Relaxed surfaces of LiHf3Re2 (P-3m1)

Miller indices refer to the conventional cell with roughly a = 4.6 Å, c = 5.7 Å. A slab's termination, or an adsorbate's site, needn't be the most stable one. Unless it was free, the lattice is the bulk crystal's, which may come from another functional.

A (0001) slab (9 Hf, 3 Li and 6 Re atoms), relaxed in r2SCAN with the first 8 atoms held:
18
Lattice="4.599 0 0 -2.2995 3.9828 0 0 0 31.1369" pbc="T T F"
Hf 2.299 1.328 12.229
Li 0 0 13.204
Hf 0 2.655 14.179
Re 2.299 1.328 15.067
Hf 0 0 16.056
Re 0 2.655 17.045
Hf 2.299 1.328 17.933
Li 0 0 18.908
Li 0 0 7.341
Hf 0 2.655 8.652
Re 2.299 1.328 9.358
Hf 0 0 10.334
Re 0 2.655 11.336
Hf 0 2.655 19.878
Re 2.299 1.328 20.784
Hf 0 0 21.755
Re 0 2.655 22.629
Hf 2.299 1.328 23.481

A (0001) slab (18 Hf, 6 Li and 12 Re atoms), relaxed in r2SCAN:
36
Lattice="4.599 0 0 0 7.9657 0 0 0 32.1119" pbc="T T F"
Li 0 0.048 7.388
Hf 0 2.762 8.62
Hf 2.299 6.54 8.658
Re 2.299 1.301 9.354
Re 0 5.333 9.499
Hf 0 0.02 10.305
Hf 2.299 3.959 10.395
Re 0 2.652 11.323
Re 2.299 6.637 11.341
Hf 2.299 1.317 12.215
Hf 0 5.316 12.261
Li 0 0.006 13.181
Li 2.299 3.976 13.216
Hf 0 2.654 14.189
Hf 2.299 6.638 14.183
Re 2.299 1.329 15.05
Re 0 5.311 15.061
Hf 0 0.001 16.048
Hf 2.299 3.982 16.064
Re 0 2.654 17.062
Re 2.299 6.637 17.051
Hf 2.299 1.329 17.923
Hf 0 5.31 17.929
Li 0 0.006 18.896
Li 2.299 3.977 18.931
Hf 0 2.666 19.897
Hf 2.299 6.632 19.851
Re 2.299 1.33 20.789
Re 0 5.311 20.771
Hf 0 0.024 21.717
Hf 2.299 3.962 21.807
Re 2.299 6.616 22.613
Re 0 2.682 22.758
Hf 2.299 1.22 23.492
Hf 0 5.408 23.453
Li 2.299 3.935 24.724

A (10-10) slab (24 Hf, 8 Li and 16 Re atoms), relaxed in r2SCAN:
48
Lattice="5.704 0 0 0 9.198 0 0 0 30.9313" pbc="T T F"
Li 3.232 4.599 7.39
Hf 3.19 0 7.781
Hf 0.959 2.248 8.796
Hf 0.959 6.95 8.796
Re 3.776 2.243 8.932
Re 3.776 6.955 8.932
Re 1.919 0 10.143
Re 1.891 4.599 10.06
Hf 4.798 4.599 10.082
Hf 4.829 0 10.227
Li 0.014 2.318 11.481
Hf 2.84 2.321 11.478
Li 0.014 6.88 11.481
Hf 2.84 6.877 11.478
Hf 0.984 0 12.845
Re 3.848 0 12.819
Hf 0.973 4.599 12.808
Re 3.841 4.599 12.773
Re 1.861 2.307 14.143
Hf 4.73 2.31 14.132
Re 1.861 6.891 14.143
Hf 4.73 6.888 14.132
Hf 2.857 0 15.471
Li 5.702 0 15.477
Li 0.002 4.599 15.454
Hf 2.847 4.599 15.46
Hf 0.973 2.289 16.799
Re 3.842 2.292 16.788
Hf 0.973 6.909 16.799
Re 3.842 6.906 16.788
Hf 4.731 0 18.123
Re 1.856 4.599 18.112
Hf 4.72 4.599 18.087
Re 1.863 0 18.158
Hf 2.864 2.278 19.454
Li 5.69 2.281 19.45
Hf 2.864 6.92 19.454
Li 5.69 6.917 19.45
Hf 0.875 4.599 20.704
Hf 0.906 0 20.849
Re 3.785 4.599 20.788
Re 3.813 0 20.871
Re 1.928 2.356 22
Re 1.928 6.842 22
Hf 4.745 2.351 22.135
Hf 4.745 6.847 22.135
Hf 2.514 4.599 23.151
Li 2.472 0 23.541

A (01-12) slab (15 Hf, 5 Li and 10 Re atoms), relaxed in r2SCAN:
30
Lattice="4.599 0 0 0 9.7973 0 0 0 24.3376" pbc="T T F"
Li 0 9.741 7.384
Hf 2.299 1.747 7.622
Hf 2.299 4.894 7.583
Re 0 3.281 7.689
Re 0 6.422 7.652
Hf 2.299 7.927 7.656
Re 2.299 9.787 9.67
Hf 0 1.599 9.839
Hf 0 8.111 9.827
Li 2.299 3.258 9.923
Hf 0 4.834 9.912
Re 2.299 6.441 9.887
Hf 2.299 8.14 12.098
Re 0 9.74 12.138
Hf 2.299 1.578 12.169
Re 0 3.213 12.199
Hf 2.299 4.813 12.24
Li 0 6.476 12.169
Hf 0 8.119 14.425
Li 2.299 9.695 14.414
Hf 0 1.556 14.498
Hf 0 4.842 14.51
Re 2.299 6.512 14.451
Re 2.299 3.166 14.667
Re 0 9.672 16.649
Hf 2.299 1.409 16.715
Hf 2.299 5.026 16.681
Re 0 6.531 16.685
Hf 2.299 8.059 16.755
Li 0 3.211 16.953

A (11-20) slab (15 Hf, 5 Li and 10 Re atoms), relaxed in r2SCAN:
30
Lattice="5.704 0 0 0 7.9657 0 0 0 24.198" pbc="T T F"
Li 0 0 7.215
Hf 4.635 2.758 7.525
Hf 1.069 5.208 7.525
Re 1.83 2.624 7.634
Re 3.873 5.342 7.634
Hf 2.852 0 7.66
Hf 0.932 1.323 9.772
Re 3.82 1.345 9.77
Li 0 3.983 9.82
Hf 2.852 3.983 9.84
Re 1.884 6.621 9.77
Hf 4.772 6.642 9.772
Li 0 0 12.099
Hf 2.852 0 12.099
Re 1.853 2.634 12.099
Hf 4.729 2.645 12.099
Hf 0.975 5.32 12.099
Re 3.851 5.332 12.099
Hf 0.932 1.323 14.426
Re 3.82 1.345 14.428
Li 0 3.983 14.378
Hf 2.852 3.983 14.358
Re 1.884 6.621 14.428
Hf 4.772 6.642 14.426
Hf 2.852 0 16.538
Re 1.83 2.624 16.564
Re 3.873 5.342 16.564
Hf 4.635 2.758 16.673
Hf 1.069 5.208 16.673
Li 0 0 16.983
